Relaxed surfaces of Cs2BaSiO4 (Cmce)

Miller indices refer to the conventional cell with roughly a = 9.6 Å, b = 8.1 Å, c = 16.9 Å. A slab's termination, or an adsorbate's site, needn't be the most stable one. Unless it was free, the lattice is the bulk crystal's, which may come from another functional.

A (001) slab (4 Ba, 8 Cs, 16 O and 4 Si atoms), relaxed in r2SCAN:
32
Lattice="6.3034 0 0 -1.0207 6.2202 0 0 0 33.2891" pbc="T T F"
Cs 4.179 2.088 8.244
O 4.334 4.816 8.911
Cs 1.054 0.517 10.08
Si 3.717 4.584 10.393
O 2.776 3.207 10.495
O 2.799 5.866 10.886
O 4.949 4.331 11.486
Ba 4.13 1.782 12.366
Ba 1.087 4.254 12.401
O 0.078 1.952 13.646
O 2.202 0.253 13.798
O 2.523 2.872 14.074
Si 1.502 1.616 14.436
Cs 4.309 5.136 14.442
O 1.277 1.473 16.033
Cs 4.7 1.806 16.637
Cs 1.038 4.916 16.652
O 3.919 4.583 17.256
Cs 1.668 2.026 18.847
Si 4.143 4.726 18.853
O 5.164 5.982 19.215
O 4.844 3.363 19.492
O 2.72 5.062 19.643
Ba 4.749 1.144 20.888
Ba 0.468 4.892 20.923
O 2.307 1.221 21.803
O 0.158 2.756 22.403
O 0.135 0.097 22.794
Si 1.076 1.474 22.896
Cs 3.695 3.627 23.209
O 1.693 1.706 24.378
Cs 0.517 5.198 25.045

A (001) slab (4 Ba, 8 Cs, 16 O and 4 Si atoms), relaxed in r2SCAN with the first 16 atoms held:
32
Lattice="6.3034 0 0 -1.0207 6.2202 0 0 0 32.7392" pbc="T T F"
Ba 4.16 1.82 12.417
Ba 1.122 4.4 12.417
O 2.135 0.413 13.786
O 0.061 2.173 13.786
O 2.557 3.011 14.105
Cs 4.398 5.179 14.425
Si 1.515 1.783 14.491
O 1.368 1.61 16.095
Cs 4.762 1.896 16.645
Cs 1.1 5.006 16.645
O 4.009 4.72 17.194
Si 4.156 4.894 18.798
Cs 1.757 2.069 18.864
O 5.199 6.121 19.184
O 4.776 3.523 19.503
O 2.703 5.283 19.503
Cs 4.116 1.286 8.207
Cs 0.602 4.269 8.207
O 4.012 4.724 8.693
Si 3.789 4.461 10.274
O 2.729 3.213 10.575
Cs 0.852 1.003 10.778
O 5.227 4.043 11.005
O 3.143 5.813 11.005
Ba 4.81 1.301 20.978
Ba 0.505 4.957 20.978
O 2.548 0.947 21.98
O 0.521 2.668 21.98
O 0.173 0.203 22.793
Si 1.239 1.459 22.836
Cs 3.635 4.28 24.154
O 1.725 2.032 24.263

A (112) slab (12 Ba, 24 Cs, 48 O and 12 Si atoms), relaxed in r2SCAN:
96
Lattice="6.3034 0 0 2.0413 20.9924 0 0 0 30.7093" pbc="T T F"
Cs 4.221 5.433 8.222
Cs 7.517 17.494 8.427
O 7.024 14.529 8.529
Cs 2.119 11.047 8.579
Ba 5.134 13 8.848
O 1.557 4.32 9.157
O 3.966 8.019 9.251
Ba 3.141 2.028 9.383
O 3.844 20.851 9.457
Cs 0.954 7.335 9.566
O 4.899 10.539 9.738
O 3.016 13.803 9.729
O 5.442 18.594 9.815
Si 1.471 14.332 9.976
O 5.479 3.19 10.079
Si 4.216 9.155 10.38
Si 4.801 19.935 10.439
Si 0.628 3.906 10.464
O 6.935 13.072 10.71
O 3.949 0.01 10.924
O 7.73 15.664 10.896
O 2.778 9.577 11.11
Ba 0.102 0.617 11.302
O 1.544 2.772 11.275
Cs 4.255 16.393 11.27
O 6.665 5.211 11.409
O 5.228 8.655 11.59
Ba 6.831 10.709 11.824
O 3.883 19.543 11.77
Cs 3.68 5.309 11.882
Cs 7.334 18.318 12.29
Cs 3.568 12.768 12.465
Cs 3.275 1.617 13.372
Cs 6.976 7.092 13.471
Cs 6.905 14.687 13.671
Ba 3.798 9.144 13.77
O 5.41 11.164 13.918
O 0.117 0.384 14
Cs 6.357 3.535 14.332
Ba 4.163 19.314 14.334
O 1.57 10.326 14.373
O 3.969 14.727 14.372
O 2.7 17.116 14.434
O 2.891 4.278 14.495
O 3.759 6.813 14.89
Si 6.446 10.728 15.132
Si 3.76 16.103 15.21
O 5.194 16.931 15.334
O 6.392 20.243 15.376
Si 5.785 0.079 15.499
Si 3.099 5.454 15.578
O 5.786 9.369 15.82
O 6.654 11.904 16.215
O 5.576 1.454 16.338
O 1.672 5.856 16.337
O 2.583 20.058 16.275
Cs 3.188 12.647 16.378
Ba 7.424 17.86 16.376
O 3.124 15.798 16.709
O 4.135 5.017 16.791
Ba 5.747 7.038 16.939
Cs 2.64 1.495 17.038
Cs 2.568 9.09 17.238
Cs 6.27 14.564 17.337
Cs 5.976 3.414 18.244
Cs 4.252 18.856 18.42
Cs 5.865 10.873 18.828
Ba 2.714 5.473 18.885
O 7.703 17.632 18.939
O 4.317 7.527 19.12
O 2.879 10.971 19.3
O 1.698 13.409 19.434
Ba 3.14 15.565 19.407
Cs 7.331 20.781 19.439
O 6.766 6.605 19.599
O 1.815 0.518 19.813
O 5.596 16.172 19.785
O 2.609 3.11 19.999
Si 2.613 12.276 20.245
Si 5.328 7.027 20.329
Si 6.785 17.239 20.271
O 4.066 12.991 20.63
Si 1.771 1.85 20.733
O 6.145 18.58 20.894
O 6.528 2.378 20.98
O 4.646 5.642 20.971
Cs 2.287 8.847 21.143
Ba 6.404 14.153 21.326
O 7.742 16.323 21.252
O 5.579 8.163 21.458
O 1.685 11.861 21.552
Ba 4.411 3.182 21.862
Cs 1.122 5.135 22.13
O 2.521 1.653 22.18
Cs 4.069 19.68 22.283
Cs 5.324 10.748 22.488

A (100) slab (12 Ba, 24 Cs, 48 O and 12 Si atoms), relaxed in r2SCAN with the first 40 atoms held:
96
Lattice="8.1608 0 0 0 16.9091 0 0 0 30.7934" pbc="T T F"
Ba 4.08 0 12.585
Ba 0 8.455 12.585
Cs 3.633 4.227 12.994
Cs 7.714 4.227 12.994
Cs 0.447 12.682 12.994
Cs 4.527 12.682 12.994
Ba 0 0 13.404
Ba 4.08 8.455 13.404
O 2.384 1.369 14.037
O 6.464 7.086 14.037
O 1.696 9.823 14.037
O 5.777 15.54 14.037
O 0.13 1.688 15.397
Cs 5.447 2.007 15.397
Si 1.741 2.073 15.397
O 1.968 3.677 15.397
O 6.048 4.777 15.397
Cs 1.366 6.447 15.397
Si 5.821 6.381 15.397
O 4.21 6.767 15.397
O 3.95 10.142 15.397
Si 2.34 10.528 15.397
Cs 6.795 10.462 15.397
O 2.113 12.132 15.397
O 6.193 13.232 15.397
Si 6.42 14.836 15.397
Cs 2.714 14.902 15.397
O 8.031 15.222 15.397
O 2.384 1.369 16.757
O 6.464 7.086 16.757
O 1.696 9.823 16.757
O 5.777 15.54 16.757
Ba 0 0 17.39
Ba 4.08 8.455 17.39
Cs 3.633 4.227 17.799
Cs 7.714 4.227 17.799
Cs 0.447 12.682 17.799
Cs 4.527 12.682 17.799
Ba 4.08 0 18.208
Ba 0 8.455 18.208
Cs 3.494 4.055 8.7
Cs 7.574 4.4 8.7
Ba 0.412 8.698 8.769
Ba 4.493 16.666 8.769
O 6.412 1.586 9.208
O 2.332 6.869 9.208
O 6.195 9.502 9.17
O 2.114 15.862 9.17
Cs 3.418 11.297 9.548
Cs 7.499 14.067 9.548
Cs 1.047 1.405 10.279
Cs 5.128 7.05 10.279
O 4.108 1.591 10.443
O 0.028 6.863 10.443
Si 6.543 10.382 10.525
O 6.047 11.914 10.469
O 1.967 13.45 10.469
Si 2.463 14.981 10.525
Si 5.678 2.159 10.569
O 5.672 3.791 10.586
O 1.591 4.664 10.586
Si 1.597 6.296 10.569
O 0.041 10.232 10.665
O 4.121 15.131 10.665
O 6.337 1.521 11.943
O 2.257 6.933 11.943
O 5.863 9.636 11.851
O 1.783 15.728 11.851
O 6.378 1.181 18.943
O 2.298 7.273 18.943
O 5.904 9.976 18.851
O 1.823 15.388 18.851
O 4.039 1.778 20.128
O 8.12 6.677 20.128
Si 6.563 10.613 20.225
O 6.569 12.245 20.208
O 2.489 13.118 20.208
Si 2.483 14.751 20.225
Si 5.698 1.928 20.269
O 6.194 3.459 20.325
O 2.113 4.995 20.325
Si 1.618 6.527 20.269
O 8.133 10.046 20.35
O 4.053 15.318 20.35
Cs 3.033 9.859 20.514
Cs 7.113 15.504 20.514
Cs 0.662 2.842 21.246
Cs 4.742 5.613 21.246
O 6.047 1.047 21.623
O 1.966 7.407 21.623
O 5.829 10.04 21.585
O 1.748 15.323 21.585
Ba 3.668 0.244 22.024
Ba 7.749 8.211 22.024
Cs 0.586 12.509 22.094
Cs 4.667 12.854 22.094

A (101) slab (12 Ba, 24 Cs, 48 O and 12 Si atoms), relaxed in r2SCAN with the first 32 atoms held:
96
Lattice="8.1608 0 0 0 19.4487 0 0 0 28.4518" pbc="T T F"
O 6.193 6.757 12.409
O 5.777 9.436 12.367
O 1.968 16.481 12.409
O 2.384 19.16 12.367
Ba 0 1.214 12.493
Ba 0 10.938 12.493
Cs 2.714 8.208 13.234
Si 6.42 8.151 13.201
Si 1.741 17.875 13.201
Cs 5.447 17.933 13.234
O 8.031 8.486 13.392
O 0.13 18.211 13.392
O 5.777 2.091 13.72
O 2.384 11.816 13.72
Cs 0.447 5.092 14.226
Cs 4.527 5.092 14.226
Cs 3.633 14.816 14.226
Cs 7.714 14.816 14.226
O 5.777 8.092 14.732
O 2.384 17.816 14.732
O 8.031 1.697 15.06
O 0.13 11.421 15.06
Cs 2.714 1.975 15.218
Cs 5.447 11.699 15.218
Si 6.42 2.032 15.25
Si 1.741 11.756 15.25
O 6.193 3.427 16.043
Ba 0 8.969 15.959
O 1.968 13.151 16.043
Ba 0 18.693 15.959
O 5.777 0.748 16.085
O 2.384 10.472 16.085
Cs 0.46 1.591 7.866
Cs 7.7 11.316 7.866
O 1.652 9.46 8.314
O 6.509 19.185 8.314
Ba 3.843 3.21 8.433
Ba 4.318 12.934 8.433
O 6.179 2.36 8.875
O 1.981 12.084 8.875
O 4.101 0.836 9.239
O 4.06 10.56 9.239
Si 5.769 0.795 9.268
Si 2.392 10.519 9.268
O 1.637 3.986 9.585
O 6.524 13.711 9.585
Cs 4.399 7.535 10.104
Cs 3.762 17.26 10.104
Cs 0.374 7.643 10.172
Cs 7.786 17.368 10.172
O 6.206 0.489 10.846
O 3.959 4.052 10.772
O 1.955 10.213 10.846
O 4.202 13.776 10.772
Cs 6.936 4.306 10.921
Cs 1.224 14.03 10.921
Si 2.332 4.338 11.043
Si 5.829 14.063 11.043
O 2.105 5.86 11.566
O 6.056 15.584 11.566
Ba 4.016 1.62 11.861
Ba 4.145 11.344 11.861
O 1.814 3.24 12.18
O 6.346 12.965 12.18
O 1.814 6.943 16.272
O 6.346 16.667 16.272
Ba 4.016 8.563 16.591
Ba 4.145 18.288 16.591
O 2.105 4.323 16.886
O 6.056 14.048 16.886
Si 2.332 5.845 17.409
Si 5.829 15.569 17.409
Cs 6.936 5.877 17.531
Cs 1.224 15.601 17.531
O 6.206 9.694 17.606
O 1.955 19.419 17.606
O 3.959 6.131 17.68
O 4.202 15.855 17.68
Cs 0.374 2.54 18.28
Cs 4.399 2.648 18.348
Cs 7.786 12.264 18.28
Cs 3.762 12.372 18.348
O 1.637 6.197 18.866
O 6.524 15.921 18.866
O 4.101 9.347 19.213
Si 5.769 9.388 19.184
Si 2.392 19.113 19.184
O 4.06 19.071 19.213
O 6.179 7.823 19.577
O 1.981 17.548 19.577
Ba 3.843 6.973 20.019
Ba 4.318 16.697 20.019
O 1.652 0.723 20.138
O 6.509 10.447 20.138
Cs 0.46 8.592 20.586
Cs 7.7 18.316 20.586
